Relaxed crystal structures

LiZr2Tc (Fm-3m), relaxed in r2SCAN:
{"group": "Fm-3m", "cell": {"a": 6.604}, "sites": [["Tc", "4a", 0, 0, 0], ["Li", "4b", 0.5, 0.5, 0.5], ["Zr", "8c", 0.25, 0.25, 0.25]]}

LiTi2Tc (Fm-3m), relaxed in r2SCAN:
{"group": "Fm-3m", "cell": {"a": 6.201}, "sites": [["Tc", "4a", 0, 0, 0], ["Li", "4b", 0.5, 0.5, 0.5], ["Ti", "8c", 0.25, 0.25, 0.25]]}

LiTi2Tc (P4/mmm), relaxed in r2SCAN:
{"group": "P4/mmm", "cell": {"a": 3.133, "c": 6.554}, "sites": [["Tc", "1a", 0, 0, 0], ["Li", "1b", 0, 0, 0.5], ["Ti", "2h", 0.5, 0.5, 0.2185]]}

Li2LuAg (F-43m), relaxed in r2SCAN:
{"group": "F-43m", "cell": {"a": 6.833}, "sites": [["Li", "4a", 0, 0, 0], ["Li", "4c", 0.25, 0.25, 0.25], ["Ag", "4b", 0.5, 0.5, 0.5], ["Lu", "4d", 0.75, 0.75, 0.75]]}

Li2LuAg (Fm-3m), relaxed in r2SCAN:
{"group": "Fm-3m", "cell": {"a": 6.661}, "sites": [["Ag", "4a", 0, 0, 0], ["Lu", "4b", 0.5, 0.5, 0.5], ["Li", "8c", 0.25, 0.25, 0.25]]}

LiMgZrRh (F-43m), relaxed in r2SCAN:
{"group": "F-43m", "cell": {"a": 6.45}, "sites": [["Rh", "4a", 0, 0, 0], ["Li", "4b", 0.5, 0.5, 0.5], ["Zr", "4c", 0.25, 0.25, 0.25], ["Mg", "4d", 0.75, 0.75, 0.75]]}

Li3RuRh (R3m), relaxed in r2SCAN:
{"group": "R3m", "cell": {"a": 2.657, "c": 34.343}, "sites": [["Li", "3a", 0, 0, 0], ["Li", "3a", 0, 0, 0.1295], ["Li", "3a", 0, 0, 0.8767], ["Ru", "3a", 0, 0, 0.7328], ["Rh", "3a", 0, 0, 0.6036]]}

Li2LaCu (F-43m), relaxed in PBEsol:
{"group": "F-43m", "cell": {"a": 6.906}, "sites": [["Li", "4a", 0, 0, 0], ["Li", "4c", 0.25, 0.25, 0.25], ["Cu", "4b", 0.5, 0.5, 0.5], ["La", "4d", 0.75, 0.75, 0.75]]}

Li2MgZr2Cd (P3m1), relaxed in r2SCAN:
{"group": "P3m1", "cell": {"a": 3.163, "c": 15.428}, "sites": [["Zr", "1a", 0, 0, 0], ["Zr", "1b", "1/3", "2/3", 0.1633], ["Cd", "1a", 0, 0, 0.3334], ["Li", "1b", "1/3", "2/3", 0.4872], ["Li", "1a", 0, 0, 0.6573], ["Mg", "1b", "1/3", "2/3", 0.8245]]}

LiTiRuGa (F-43m), relaxed in r2SCAN:
{"group": "F-43m", "cell": {"a": 6.062}, "sites": [["Ru", "4a", 0, 0, 0], ["Li", "4b", 0.5, 0.5, 0.5], ["Ti", "4c", 0.25, 0.25, 0.25], ["Ga", "4d", 0.75, 0.75, 0.75]]}

LiZrRuIn (F-43m), relaxed in r2SCAN:
{"group": "F-43m", "cell": {"a": 6.492}, "sites": [["Ru", "4a", 0, 0, 0], ["Li", "4b", 0.5, 0.5, 0.5], ["Zr", "4c", 0.25, 0.25, 0.25], ["In", "4d", 0.75, 0.75, 0.75]]}

LiMgNbRu (F-43m), relaxed in r2SCAN:
{"group": "F-43m", "cell": {"a": 6.265}, "sites": [["Ru", "4a", 0, 0, 0], ["Li", "4b", 0.5, 0.5, 0.5], ["Nb", "4c", 0.25, 0.25, 0.25], ["Mg", "4d", 0.75, 0.75, 0.75]]}

LiCaRhSn (F-43m), relaxed in PBEsol:
{"group": "F-43m", "cell": {"a": 6.632}, "sites": [["Rh", "4a", 0, 0, 0], ["Li", "4b", 0.5, 0.5, 0.5], ["Ca", "4c", 0.25, 0.25, 0.25], ["Sn", "4d", 0.75, 0.75, 0.75]]}

LiZr2Tc (P4/mmm), relaxed in r2SCAN:
{"group": "P4/mmm", "cell": {"a": 3.312, "c": 6.882}, "sites": [["Tc", "1a", 0, 0, 0], ["Li", "1b", 0, 0, 0.5], ["Zr", "2h", 0.5, 0.5, 0.2271]]}
